Relaxed surfaces of BaMg9Rh2 (I41/amd)

Miller indices refer to the conventional cell with roughly a = 11.7 Å, c = 7.8 Å. A slab's termination, or an adsorbate's site, needn't be the most stable one. Unless it was free, the lattice is the bulk crystal's, which may come from another functional.

A (101) slab (4 Ba, 36 Mg and 8 Rh atoms), relaxed in RPBE with the first 17 atoms held:
48
Lattice="9.3037 0 0 1.6712 9.1523 0 0 0 28.1066" pbc="T T F"
Rh 3.816 3.182 12.01
Rh 4.652 7.759 12.01
Rh 9.304 7.759 12.01
Mg 5.307 0.546 12.833
Mg 8.341 1.159 13
Mg 6.455 3.421 13
Mg 2.272 1.093 13.157
Mg 6.971 6.614 13.157
Mg 4.205 5.469 13.63
Mg 2.319 7.731 13.63
Ba 9.958 4.425 14.477
Mg 4.158 2.666 14.782
Mg 8.857 8.188 14.782
Rh 6.797 1.789 15.299
Mg 9.436 0.912 15.815
Mg 6.408 4.542 15.815
Ba 5.307 8.305 16.121
Ba 4.041 7.249 8.019
Mg 1.096 2.119 8.186
Mg 7.769 5.273 8.186
Rh 0.936 4.66 9.076
Mg 3.461 3.712 9.211
Mg 9.761 7.314 9.211
Ba 6.975 1.938 9.58
Mg 3.43 0.909 10.401
Mg 6.998 7.788 10.401
Mg 5.373 5.25 10.844
Mg 2.314 8.919 10.844
Mg 1.177 2.947 11.115
Mg 8.598 5.204 11.115
Mg 2.359 5.846 11.19
Mg 3.589 4.976 16.874
Mg 1.723 7.213 16.874
Mg 2.074 2.471 17.392
Mg 8.291 6.172 17.392
Mg 8.33 3.067 17.593
Mg 7.223 0.2 17.72
Mg 5.311 2.494 17.72
Rh 0.653 0.262 18.437
Rh 5.862 5.171 18.437
Rh 1.191 4.873 18.614
Mg 3.746 7.004 19.147
Mg 3.102 0.681 19.56
Mg 6.715 7.505 19.56
Mg 3.623 4.078 19.745
Mg 10.149 7.408 19.745
Mg 0.71 2.463 20.025
Mg 8.038 4.833 20.025

A (101) slab with O added as an adsorbate (4 Ba, 36 Mg, 1 O and 8 Rh atoms), relaxed in RPBE with the first 24 atoms held:
49
Lattice="9.3037 0 0 1.6712 9.1523 0 0 0 28.1066" pbc="T T F"
Mg 0.71 2.463 6.831
Mg 8.038 4.833 6.831
Mg 3.623 4.078 7.112
Mg 10.149 7.408 7.112
Mg 3.102 0.681 7.297
Mg 6.715 7.505 7.297
Mg 3.746 7.004 7.709
Rh 1.191 4.873 8.243
Rh 0.653 0.262 8.419
Rh 5.862 5.171 8.419
Mg 7.223 0.2 9.137
Mg 5.311 2.494 9.137
Mg 8.33 3.067 9.264
Mg 2.074 2.471 9.465
Mg 8.291 6.172 9.465
Mg 3.589 4.976 9.983
Mg 1.723 7.213 9.983
Ba 5.307 8.305 10.736
Mg 9.436 0.912 11.041
Mg 6.408 4.542 11.041
Rh 6.797 1.789 11.558
Mg 4.158 2.666 12.074
Mg 8.857 8.188 12.074
Ba 9.958 4.425 12.38
Mg 4.162 5.431 13.325
Mg 2.289 7.711 13.305
Mg 2.306 1.013 13.745
Mg 6.889 6.661 13.706
Mg 8.369 1.181 13.838
Mg 6.478 3.446 13.836
Mg 5.351 0.601 14.03
Rh 3.883 3.086 14.885
Rh 9.251 7.841 14.88
Rh 4.564 7.688 15.028
Mg 8.61 5.23 15.685
Mg 1.249 2.966 15.773
Mg 2.317 5.859 15.75
Mg 5.361 5.201 16.072
Mg 2.259 8.91 16.103
Mg 6.982 7.823 16.411
Mg 3.404 0.899 16.518
Ba 6.968 1.895 17.232
Mg 3.567 3.748 17.746
Mg 9.64 7.245 17.742
Rh 10.118 4.629 17.798
O 5.353 4.846 18.149
Mg 7.397 5.177 18.489
Mg 1.094 2.15 18.707
Ba 4.112 7.054 18.813

A (101) slab with O added as an adsorbate (4 Ba, 36 Mg, 1 O and 8 Rh atoms), relaxed in RPBE with the first 24 atoms held:
49
Lattice="9.3037 0 0 1.6712 9.1523 0 0 0 28.1066" pbc="T T F"
Mg 0.71 2.463 6.831
Mg 8.038 4.833 6.831
Mg 3.623 4.078 7.112
Mg 10.149 7.408 7.112
Mg 3.102 0.681 7.297
Mg 6.715 7.505 7.297
Mg 3.746 7.004 7.709
Rh 1.191 4.873 8.243
Rh 0.653 0.262 8.419
Rh 5.862 5.171 8.419
Mg 7.223 0.2 9.137
Mg 5.311 2.494 9.137
Mg 8.33 3.067 9.264
Mg 2.074 2.471 9.465
Mg 8.291 6.172 9.465
Mg 3.589 4.976 9.983
Mg 1.723 7.213 9.983
Ba 5.307 8.305 10.736
Mg 9.436 0.912 11.041
Mg 6.408 4.542 11.041
Rh 6.797 1.789 11.558
Mg 4.158 2.666 12.074
Mg 8.857 8.188 12.074
Ba 9.958 4.425 12.38
Mg 4.182 5.426 13.293
Mg 2.273 7.715 13.293
Mg 2.303 1.035 13.712
Mg 6.919 6.656 13.712
Mg 8.362 1.18 13.859
Mg 6.479 3.438 13.859
Mg 5.353 0.585 13.981
Rh 3.919 3.095 14.944
Rh 4.563 7.684 14.877
Rh 9.236 7.876 14.944
Mg 1.23 2.954 15.718
Mg 8.615 5.255 15.718
Mg 2.415 5.893 15.739
Mg 5.392 5.224 16.06
Mg 2.291 8.942 16.06
Mg 3.439 0.88 16.451
Mg 6.971 7.801 16.451
Ba 6.654 1.67 17.405
Mg 3.401 3.799 17.718
Rh 0.903 4.632 17.737
Mg 9.836 7.239 17.718
O 6.305 9.137 17.816
Mg 0.873 2.179 18.663
Mg 7.788 5.043 18.663
Ba 4.592 7.709 18.903

A (101) slab with O added as an adsorbate (4 Ba, 36 Mg, 1 O and 8 Rh atoms), relaxed in RPBE with the first 24 atoms held:
49
Lattice="9.3037 0 0 1.6712 9.1523 0 0 0 28.1066" pbc="T T F"
Ba 4.041 7.249 6.769
Mg 1.096 2.119 6.936
Mg 7.769 5.273 6.936
Rh 0.936 4.66 7.826
Mg 3.461 3.712 7.961
Mg 9.761 7.314 7.961
Ba 6.975 1.938 8.33
Mg 3.43 0.909 9.151
Mg 6.998 7.788 9.151
Mg 5.373 5.25 9.594
Mg 2.314 8.919 9.594
Mg 1.177 2.947 9.865
Mg 8.598 5.204 9.865
Mg 2.359 5.846 9.94
Rh 3.816 3.182 10.76
Rh 4.652 7.759 10.76
Rh 9.304 7.759 10.76
Mg 5.307 0.546 11.583
Mg 8.341 1.159 11.75
Mg 6.455 3.421 11.75
Mg 2.272 1.093 11.907
Mg 6.971 6.614 11.907
Mg 4.205 5.469 12.38
Mg 2.319 7.731 12.38
Ba 9.948 4.451 13.262
Mg 4.221 2.64 13.535
Mg 8.823 8.223 13.567
Rh 6.821 1.778 14.207
Mg 0.161 0.87 14.522
Mg 6.474 4.659 14.567
Ba 5.323 8.305 14.92
Mg 3.581 4.985 15.498
Mg 1.713 7.235 15.576
Mg 2.119 2.469 16.119
Mg 8.383 3.013 16.284
Mg 5.319 2.546 16.423
Mg 7.204 0.185 16.64
Mg 8.311 6.074 16.638
Rh 0.655 0.366 17.14
Rh 1.48 4.989 17.196
Rh 5.683 5.216 17.157
O 8.347 7.787 17.845
Mg 3.643 6.992 17.854
Mg 2.972 0.693 18.43
Mg 3.632 4.063 18.534
Mg 6.556 7.357 18.527
Mg 10.184 7.463 18.517
Mg 0.683 2.74 18.743
Mg 7.014 4.014 18.955

A (101) slab (4 Ba, 36 Mg and 8 Rh atoms), relaxed in RPBE with the first 24 atoms held:
48
Lattice="9.3037 0 0 1.6712 9.1523 0 0 0 28.1066" pbc="T T F"
Mg 0.71 2.463 6.831
Mg 8.038 4.833 6.831
Mg 3.623 4.078 7.112
Mg 10.149 7.408 7.112
Mg 3.102 0.681 7.297
Mg 6.715 7.505 7.297
Mg 3.746 7.004 7.709
Rh 1.191 4.873 8.243
Rh 0.653 0.262 8.419
Rh 5.862 5.171 8.419
Mg 7.223 0.2 9.137
Mg 5.311 2.494 9.137
Mg 8.33 3.067 9.264
Mg 2.074 2.471 9.465
Mg 8.291 6.172 9.465
Mg 3.589 4.976 9.983
Mg 1.723 7.213 9.983
Ba 5.307 8.305 10.736
Mg 9.436 0.912 11.041
Mg 6.408 4.542 11.041
Rh 6.797 1.789 11.558
Mg 4.158 2.666 12.074
Mg 8.857 8.188 12.074
Ba 9.958 4.425 12.38
Mg 4.178 5.437 13.298
Mg 2.282 7.71 13.299
Mg 2.305 1.021 13.722
Mg 6.906 6.66 13.722
Mg 8.365 1.183 13.827
Mg 6.483 3.44 13.827
Mg 5.351 0.583 14.055
Rh 3.895 3.083 14.9
Rh 9.219 7.853 14.899
Rh 4.564 7.685 15.006
Mg 1.217 2.963 15.732
Mg 8.621 5.241 15.732
Mg 2.389 5.872 15.744
Mg 5.387 5.195 16.057
Mg 2.261 8.942 16.057
Mg 3.399 0.866 16.494
Mg 6.95 7.764 16.495
Ba 6.944 1.912 17.25
Mg 3.459 3.668 17.683
Mg 9.717 7.32 17.684
Rh 0.954 4.674 17.78
Mg 1.034 2.143 18.676
Mg 7.784 5.208 18.677
Ba 3.995 7.214 18.852

A (101) slab with O2H added as an adsorbate (4 Ba, 1 H, 36 Mg, 2 O and 8 Rh atoms), relaxed in RPBE with the first 24 atoms held:
51
Lattice="9.3037 0 0 1.6712 9.1523 0 0 0 28.1066" pbc="T T F"
Mg 0.71 2.463 6.831
Mg 8.038 4.833 6.831
Mg 3.623 4.078 7.112
Mg 10.149 7.408 7.112
Mg 3.102 0.681 7.297
Mg 6.715 7.505 7.297
Mg 3.746 7.004 7.709
Rh 1.191 4.873 8.243
Rh 0.653 0.262 8.419
Rh 5.862 5.171 8.419
Mg 7.223 0.2 9.137
Mg 5.311 2.494 9.137
Mg 8.33 3.067 9.264
Mg 2.074 2.471 9.465
Mg 8.291 6.172 9.465
Mg 3.589 4.976 9.983
Mg 1.723 7.213 9.983
Ba 5.307 8.305 10.736
Mg 9.436 0.912 11.041
Mg 6.408 4.542 11.041
Rh 6.797 1.789 11.558
Mg 4.158 2.666 12.074
Mg 8.857 8.188 12.074
Ba 9.958 4.425 12.38
Mg 4.158 5.447 13.338
Mg 2.26 7.703 13.358
Mg 6.862 6.681 13.738
Mg 2.307 0.983 13.757
Mg 8.363 1.193 13.849
Mg 6.486 3.46 13.811
Mg 5.361 0.616 14.059
Rh 3.869 3.065 14.757
Rh 9.204 7.885 14.886
Rh 4.537 7.659 15.072
Mg 8.65 5.273 15.65
Mg 1.325 3.024 15.771
Mg 2.388 5.885 15.855
Mg 5.328 5.097 16.119
Mg 2.24 8.949 16.129
Mg 3.404 0.986 16.533
Mg 6.919 7.814 16.463
Ba 6.89 2.011 17.297
Mg 9.611 7.277 17.726
Rh 10.074 4.639 17.767
O 5.708 4.321 17.975
Mg 3.719 3.915 18.375
Mg 7.478 5.15 18.502
Mg 1.065 2.137 18.62
Ba 4.049 7.37 19.039
O 3.593 5.099 19.999
H 2.712 4.968 20.392

A (101) slab with O2H added as an adsorbate (4 Ba, 1 H, 36 Mg, 2 O and 8 Rh atoms), relaxed in RPBE with the first 24 atoms held:
51
Lattice="9.3037 0 0 1.6712 9.1523 0 0 0 28.1066" pbc="T T F"
Ba 4.041 7.249 6.769
Mg 1.096 2.119 6.936
Mg 7.769 5.273 6.936
Rh 0.936 4.66 7.826
Mg 3.461 3.712 7.961
Mg 9.761 7.314 7.961
Ba 6.975 1.938 8.33
Mg 3.43 0.909 9.151
Mg 6.998 7.788 9.151
Mg 5.373 5.25 9.594
Mg 2.314 8.919 9.594
Mg 1.177 2.947 9.865
Mg 8.598 5.204 9.865
Mg 2.359 5.846 9.94
Rh 3.816 3.182 10.76
Rh 4.652 7.759 10.76
Rh 9.304 7.759 10.76
Mg 5.307 0.546 11.583
Mg 8.341 1.159 11.75
Mg 6.455 3.421 11.75
Mg 2.272 1.093 11.907
Mg 6.971 6.614 11.907
Mg 4.205 5.469 12.38
Mg 2.319 7.731 12.38
Ba 9.958 4.447 13.258
Mg 4.19 2.661 13.539
Mg 8.839 8.223 13.541
Rh 6.778 1.773 14.141
Mg 0.168 0.894 14.532
Mg 6.453 4.606 14.562
Ba 5.35 8.33 14.935
Mg 3.616 5.034 15.532
Mg 1.673 7.291 15.642
Mg 2.042 2.552 16.209
Mg 8.302 2.911 16.351
Mg 7.13 0.161 16.509
Mg 5.279 2.518 16.458
Mg 8.353 5.907 16.603
Rh 0.499 0.477 17.222
Rh 1.534 5.095 17.25
Rh 5.786 5.17 17.192
Mg 3.666 6.989 17.868
Mg 2.94 0.697 18.376
Mg 3.68 4.097 18.544
Mg 6.614 7.381 18.455
Mg 10.17 7.511 18.559
Mg 0.734 2.93 18.878
Mg 6.909 3.996 19.18
H 7.812 1.482 19.5
O 8.501 3.268 20.145
O 7.456 2.125 20.178

A (101) slab (4 Ba, 36 Mg and 8 Rh atoms), relaxed in RPBE with the first 24 atoms held:
48
Lattice="9.3037 0 0 1.6712 9.1523 0 0 0 28.1066" pbc="T T F"
Ba 4.041 7.249 6.769
Mg 1.096 2.119 6.936
Mg 7.769 5.273 6.936
Rh 0.936 4.66 7.826
Mg 3.461 3.712 7.961
Mg 9.761 7.314 7.961
Ba 6.975 1.938 8.33
Mg 3.43 0.909 9.151
Mg 6.998 7.788 9.151
Mg 5.373 5.25 9.594
Mg 2.314 8.919 9.594
Mg 1.177 2.947 9.865
Mg 8.598 5.204 9.865
Mg 2.359 5.846 9.94
Rh 3.816 3.182 10.76
Rh 4.652 7.759 10.76
Rh 9.304 7.759 10.76
Mg 5.307 0.546 11.583
Mg 8.341 1.159 11.75
Mg 6.455 3.421 11.75
Mg 2.272 1.093 11.907
Mg 6.971 6.614 11.907
Mg 4.205 5.469 12.38
Mg 2.319 7.731 12.38
Ba 9.969 4.432 13.232
Mg 4.202 2.648 13.56
Mg 8.848 8.233 13.56
Rh 6.841 1.824 14.148
Mg 0.185 0.878 14.535
Mg 6.385 4.599 14.535
Ba 5.34 8.331 14.904
Mg 3.588 4.982 15.626
Mg 1.734 7.209 15.626
Mg 2.103 2.462 16.143
Mg 8.291 6.199 16.142
Mg 8.37 3.1 16.276
Mg 7.287 0.239 16.518
Mg 5.364 2.544 16.518
Rh 0.718 0.237 17.179
Rh 5.854 5.235 17.179
Rh 1.177 4.856 17.334
Mg 3.797 7.043 17.902
Mg 3.15 0.723 18.346
Mg 6.766 7.543 18.34
Mg 3.609 4.112 18.495
Mg 10.184 7.383 18.495
Mg 0.694 2.445 18.749
Mg 8.018 4.818 18.748

A (101) slab with Ba6Rh beyond the crystal's formula (10 Ba, 36 Mg and 9 Rh atoms), relaxed in r2SCAN:
55
Lattice="9.1551 0 0 1.6568 9.0039 0 0 0 30.3952" pbc="T T F"
Ba 1.246 2.126 7.272
Ba 7.723 5.343 7.272
Ba 3.684 6.88 7.951
Rh 0.971 4.621 8.897
Mg 3.487 3.622 9.294
Mg 9.599 7.276 9.294
Ba 6.82 1.868 9.575
Mg 3.33 0.841 10.361
Mg 6.836 7.625 10.361
Mg 5.263 5.183 10.84
Mg 2.3 8.74 10.84
Mg 1.121 2.837 10.914
Mg 8.399 5.091 10.914
Mg 2.259 5.693 11.193
Rh 3.728 3.092 11.962
Rh 4.568 7.616 11.965
Rh 9.121 7.609 11.962
Mg 5.196 0.515 12.752
Mg 8.177 1.114 12.935
Mg 6.324 3.339 12.935
Mg 2.21 1.065 13.086
Mg 6.853 6.483 13.086
Mg 4.126 5.357 13.548
Mg 2.266 7.591 13.548
Ba 9.778 4.331 14.384
Mg 4.083 2.6 14.68
Mg 8.702 8.047 14.68
Rh 6.67 1.742 15.198
Mg 9.257 0.885 15.715
Mg 6.295 4.442 15.715
Ba 5.218 8.158 16.011
Mg 3.576 4.898 16.847
Mg 1.715 7.132 16.847
Mg 1.975 2.42 17.309
Mg 8.143 6.006 17.309
Mg 7.016 0.146 17.46
Mg 5.163 2.371 17.46
Mg 8.144 2.97 17.643
Rh 0.456 0.393 18.433
Rh 1.273 4.873 18.43
Rh 5.875 4.88 18.433
Mg 3.583 6.796 19.202
Mg 3.063 0.648 19.481
Mg 6.598 7.397 19.481
Mg 3.541 3.749 19.555
Mg 9.734 7.306 19.555
Mg 0.855 2.644 20.034
Mg 8.161 4.864 20.034
Ba 6.52 1.617 20.82
Mg 5.397 5.213 21.101
Mg 2.355 8.867 21.101
Rh 4.87 7.868 21.498
Ba 2.158 5.609 22.444
Ba 2.939 1.359 23.123
Ba 7.274 7.146 23.123

A (101) slab with Ba10Mg2Rh2 beyond the crystal's formula (18 Ba, 74 Mg and 18 Rh atoms), relaxed in r2SCAN:
110
Lattice="9.1551 0 0 -3.3136 18.0079 0 0 0 30.3952" pbc="T T F"
Ba 4.728 1.866 7.139
Ba 0.623 8.167 7.282
Ba 3.333 11.344 7.258
Ba 5.777 6.51 7.965
Ba 4.418 15.604 7.998
Mg -1.144 17.316 8.217
Rh 3.052 8.873 8.893
Rh 1.408 17.875 8.981
Mg 0.872 15.287 9.11
Mg 7.219 0.909 9.29
Mg 2.518 6.235 9.298
Mg 5.583 9.849 9.264
Ba 1.415 2.617 9.596
Ba -0.239 11.619 9.583
Mg 7.064 3.677 10.331
Mg 5.431 12.649 10.338
Mg -0.229 5.879 10.359
Mg -1.853 14.883 10.355
Mg 7.349 8.318 10.84
Mg 2.694 13.767 10.758
Mg 4.892 1.669 10.933
Mg 4.369 4.756 10.855
Mg 1.335 8.417 10.924
Mg 3.227 10.657 10.903
Mg 5.748 17.37 10.851
Mg 2.766 16.781 11.134
Mg -0.226 17.369 11.062
Mg 4.356 7.795 11.184
Rh 7.539 1.446 11.948
Rh 0.39 14.843 11.923
Rh 4.978 14.925 11.889
Rh 2.054 5.896 11.967
Rh 6.648 5.892 11.952
Rh 5.819 10.411 11.958
Mg -0.203 3.979 12.743
Mg -1.854 12.967 12.737
Mg -0.744 10.155 12.943
Mg 1.131 12.364 12.927
Mg 0.953 1.155 12.966
Mg 2.784 3.388 12.952
Mg 4.307 12.461 13.047
Mg 5.972 3.447 13.077
Mg -0.218 7.018 13.081
Mg -1.888 15.991 13.085
Mg 2.692 14.915 13.497
Mg 4.562 17.153 13.537
Mg 4.359 5.916 13.552
Mg 6.217 8.149 13.554
Ba 4.389 0.171 14.407
Ba 2.723 9.174 14.383
Mg 7.837 1.902 14.673
Mg 1.64 5.469 14.676
Mg 6.158 10.91 14.683
Mg -0.009 14.45 14.663
Rh 1.264 2.759 15.198
Rh -0.393 11.763 15.198
Mg 0.888 0.05 15.719
Mg 3.846 3.617 15.722
Mg -0.776 9.076 15.732
Mg 2.211 12.617 15.712
Ba 7.294 5.348 15.988
Ba 5.647 14.353 16.012
Mg 2.153 15.378 16.841
Mg 4.011 17.611 16.843
Mg 3.808 6.374 16.858
Mg 5.677 8.612 16.898
Mg 5.711 2.072 17.318
Mg 1.102 7.536 17.31
Mg 4.062 11.066 17.348
Mg -0.568 16.508 17.314
Mg -0.256 2.131 17.443
Mg 1.575 4.364 17.429
Mg -1.916 11.163 17.468
Mg -0.042 13.371 17.452
Mg 2.731 1.54 17.652
Mg 1.069 10.56 17.658
Rh 4.144 4.073 18.447
Rh 2.551 13.116 18.438
Rh -2.84 17.631 18.428
Rh 1.722 17.635 18.443
Rh 3.392 8.602 18.507
Rh -1.176 8.684 18.472
Mg 4.014 15.732 19.211
Mg -0.56 6.158 19.333
Mg 5.604 6.746 19.261
Mg 7.314 0.763 19.541
Mg 6.791 3.85 19.462
Mg 2.621 6.157 19.544
Mg 5.143 12.87 19.492
Mg -2.12 15.11 19.472
Mg 5.675 9.76 19.637
Mg 1.02 15.209 19.555
Mg 1.067 8.644 20.04
Mg -0.557 17.648 20.036
Mg 4.619 1.842 20.064
Mg 2.939 10.877 20.058
Ba 1.113 2.902 20.799
Ba -0.547 11.907 20.813
Mg 4.464 4.61 21.105
Mg 2.787 13.678 21.131
Mg 5.852 17.292 21.098
Mg 7.498 8.239 21.286
Rh 6.961 5.652 21.414
Rh 5.317 14.654 21.502
Mg 0.358 6.211 22.178
Ba 3.951 7.923 22.397
Ba 2.593 17.017 22.43
Ba 5.036 12.183 23.137
Ba -1.409 15.36 23.113
Ba 6.955 3.653 23.256

A (101) slab with Ba4Mg2Rh beyond the crystal's formula (8 Ba, 38 Mg and 9 Rh atoms), relaxed in r2SCAN:
55
Lattice="9.1551 0 0 1.6568 9.0039 0 0 0 30.3952" pbc="T T F"
Ba 8.192 4.981 7.139
Ba 3.841 7.131 7.986
Mg 1.085 1.99 8.217
Rh 0.997 4.609 8.979
Mg 3.434 3.601 9.129
Mg 9.593 7.26 9.274
Ba 6.856 1.859 9.606
Mg 6.834 7.618 10.318
Mg 3.338 0.861 10.354
Mg 5.269 5.124 10.77
Mg 2.277 8.784 10.849
Mg 8.413 5.12 10.927
Mg 1.184 2.914 11.067
Mg 2.324 5.751 11.127
Rh 3.786 3.064 11.924
Rh 4.534 7.586 11.887
Rh 9.103 7.672 11.947
Mg 5.232 0.528 12.732
Mg 6.359 3.362 12.941
Mg 8.205 1.137 12.972
Mg 6.83 6.504 13.044
Mg 2.245 1.029 13.082
Mg 4.129 5.345 13.499
Mg 2.267 7.587 13.544
Ba 9.784 4.355 14.409
Mg 4.088 2.609 14.658
Mg 8.698 8.038 14.677
Rh 6.67 1.742 15.198
Mg 9.252 0.876 15.737
Mg 6.299 4.451 15.718
Ba 5.213 8.134 15.987
Mg 3.575 4.902 16.852
Mg 1.712 7.144 16.896
Mg 1.94 2.456 17.314
Mg 5.135 2.347 17.423
Mg 8.167 5.985 17.351
Mg 6.981 0.123 17.454
Mg 8.108 2.957 17.663
Rh 5.893 4.817 18.448
Rh 0.399 0.421 18.471
Rh 1.307 4.903 18.508
Mg 3.001 0.571 19.328
Mg 3.518 6.738 19.268
Mg 3.565 3.705 19.546
Mg 6.583 7.369 19.469
Mg 9.728 7.365 19.625
Mg 0.846 2.624 20.041
Mg 8.163 4.871 20.077
Ba 6.484 1.626 20.789
Mg 5.404 5.229 21.121
Mg 2.408 8.888 21.266
Rh 4.844 7.88 21.416
Mg 3.1 1.495 22.178
Ba 2.001 5.358 22.41
Ba 6.805 7.507 23.257

A (101) slab with Ba3Mg9Rh beyond the crystal's formula (6 Ba, 36 Mg and 7 Rh atoms), relaxed in r2SCAN:
49
Lattice="9.1551 0 0 1.6568 9.0039 0 0 0 30.3952" pbc="T T F"
Ba 4.139 7.259 8.101
Mg 3.354 3.589 9.256
Mg 9.543 7.151 9.256
Ba 6.882 1.919 9.419
Mg 3.377 0.884 10.433
Mg 6.887 7.663 10.433
Mg 5.215 5.16 10.833
Mg 2.27 8.697 10.833
Mg 1.091 2.777 11.016
Mg 8.335 5.072 11.016
Mg 2.278 5.709 11.252
Rh 3.672 3.122 11.974
Rh 9.141 7.548 11.974
Rh 4.537 7.59 11.956
Mg 5.206 0.524 12.804
Mg 8.162 1.097 12.899
Mg 6.305 3.326 12.899
Mg 2.219 1.025 13.116
Mg 6.815 6.499 13.116
Mg 4.13 5.357 13.575
Mg 2.267 7.594 13.575
Ba 9.777 4.33 14.333
Mg 4.087 2.588 14.704
Mg 8.691 8.053 14.704
Rh 6.67 1.742 15.198
Mg 9.253 0.897 15.691
Mg 6.306 4.436 15.691
Ba 5.22 8.159 16.062
Mg 3.575 4.895 16.82
Mg 1.712 7.132 16.82
Mg 1.965 2.46 17.279
Mg 8.181 5.99 17.279
Mg 7.035 0.158 17.496
Mg 5.178 2.388 17.496
Mg 8.133 2.961 17.591
Rh 0.513 0.363 18.421
Rh 1.305 4.899 18.44
Rh 5.856 4.941 18.421
Mg 3.563 6.779 19.143
Mg 3.094 0.707 19.379
Mg 6.662 7.417 19.379
Mg 3.572 3.792 19.562
Mg 9.782 7.329 19.562
Mg 0.808 2.601 19.962
Mg 8.11 4.826 19.962
Ba 6.458 1.566 20.976
Mg 5.454 5.337 21.139
Mg 2.487 8.9 21.139
Ba 1.702 5.23 22.294

A (101) slab with Ba8Mg4Rh2 beyond the crystal's formula (16 Ba, 76 Mg and 18 Rh atoms), relaxed in r2SCAN:
110
Lattice="9.1551 0 0 -3.3136 18.0079 0 0 0 30.3952" pbc="T T F"
Ba 4.97 2.353 7.254
Ba -1.067 17.187 7.288
Ba 6.052 6.642 7.994
Ba 4.13 15.357 7.953
Mg 0.685 8.421 8.17
Mg 3.101 11.351 8.182
Rh 1.35 17.894 8.883
Mg 2.537 6.293 9.142
Rh 3.087 8.896 9.101
Mg 7.224 0.796 9.212
Mg 5.502 9.96 9.248
Mg 0.851 15.268 9.304
Ba 1.426 2.601 9.589
Ba -0.246 11.663 9.564
Mg 7.097 3.632 10.299
Mg -0.207 5.886 10.333
Mg -1.896 14.884 10.346
Mg 5.399 12.683 10.379
Mg 4.357 4.744 10.751
Mg 7.404 8.412 10.811
Mg 5.687 17.321 10.822
Mg 4.896 1.644 10.897
Mg 2.687 13.744 10.87
Mg -0.329 17.425 10.938
Mg 4.446 7.758 11.138
Mg 1.431 8.35 11.078
Mg 3.257 10.612 11.104
Mg 2.702 16.789 11.164
Rh 6.629 5.936 11.833
Rh 7.483 1.408 11.928
Rh 2.033 5.82 11.914
Rh 5.895 10.465 11.936
Rh 4.968 14.901 11.941
Rh 0.386 14.879 11.959
Mg -0.183 3.954 12.721
Mg -1.844 12.982 12.75
Mg 0.917 1.145 12.943
Mg 2.795 3.354 12.931
Mg 5.982 3.463 13.019
Mg -0.693 10.153 12.962
Mg 1.129 12.385 12.973
Mg -0.249 6.975 13.068
Mg 4.321 12.476 13.112
Mg -1.885 16.018 13.068
Mg 4.358 5.898 13.498
Mg 6.225 8.149 13.519
Mg 4.554 17.164 13.539
Mg 2.688 14.934 13.556
Ba 4.377 0.179 14.384
Ba 2.733 9.146 14.439
Mg 7.816 1.907 14.675
Mg 1.646 5.445 14.657
Mg 6.185 10.896 14.662
Mg -0.02 14.483 14.683
Rh 1.264 2.759 15.198
Rh -0.393 11.763 15.198
Mg 0.882 0.074 15.738
Mg 3.867 3.612 15.72
Mg -0.766 9.043 15.712
Mg 2.185 12.631 15.733
Ba 7.306 5.34 16.011
Ba 5.636 14.381 15.956
Mg 5.681 8.593 16.839
Mg 3.816 6.363 16.856
Mg 2.145 15.378 16.876
Mg 4.011 17.629 16.898
Mg 1.099 7.509 17.327
Mg 4.048 11.051 17.283
Mg -0.537 16.552 17.327
Mg 5.701 2.056 17.376
Mg -1.914 11.141 17.422
Mg -0.092 13.374 17.434
Mg -0.267 2.165 17.464
Mg 1.611 4.374 17.452
Mg 1.058 10.545 17.645
Mg 2.711 1.565 17.675
Rh -1.172 8.648 18.436
Rh 4.2 4.111 18.467
Rh 3.402 8.626 18.454
Rh 2.474 13.062 18.459
Rh -2.819 17.707 18.481
Rh 1.74 17.59 18.562
Mg 5.667 6.738 19.231
Mg 5.113 12.914 19.291
Mg -2.216 15.177 19.317
Mg 3.923 15.769 19.257
Mg 6.787 3.875 19.498
Mg -0.457 6.102 19.457
Mg 5.682 9.783 19.525
Mg 7.326 0.775 19.644
Mg 2.682 6.206 19.573
Mg 0.966 15.115 19.584
Mg 1.11 8.643 20.049
Mg 2.971 10.844 20.016
Mg 4.586 1.887 20.097
Mg -0.578 17.641 20.063
Ba 1.102 2.918 20.807
Ba -0.54 11.864 20.831
Mg 7.518 8.259 21.091
Mg 2.867 13.566 21.148
Mg 4.459 4.723 21.183
Rh 5.282 14.63 21.295
Mg 5.833 17.234 21.253
Rh 7.02 5.633 21.512
Mg 5.269 12.176 22.213
Mg -1.47 15.106 22.226
Ba 4.239 8.17 22.442
Ba 2.317 16.885 22.401
Ba 6.713 3.166 23.141
Ba 0.282 6.34 23.107
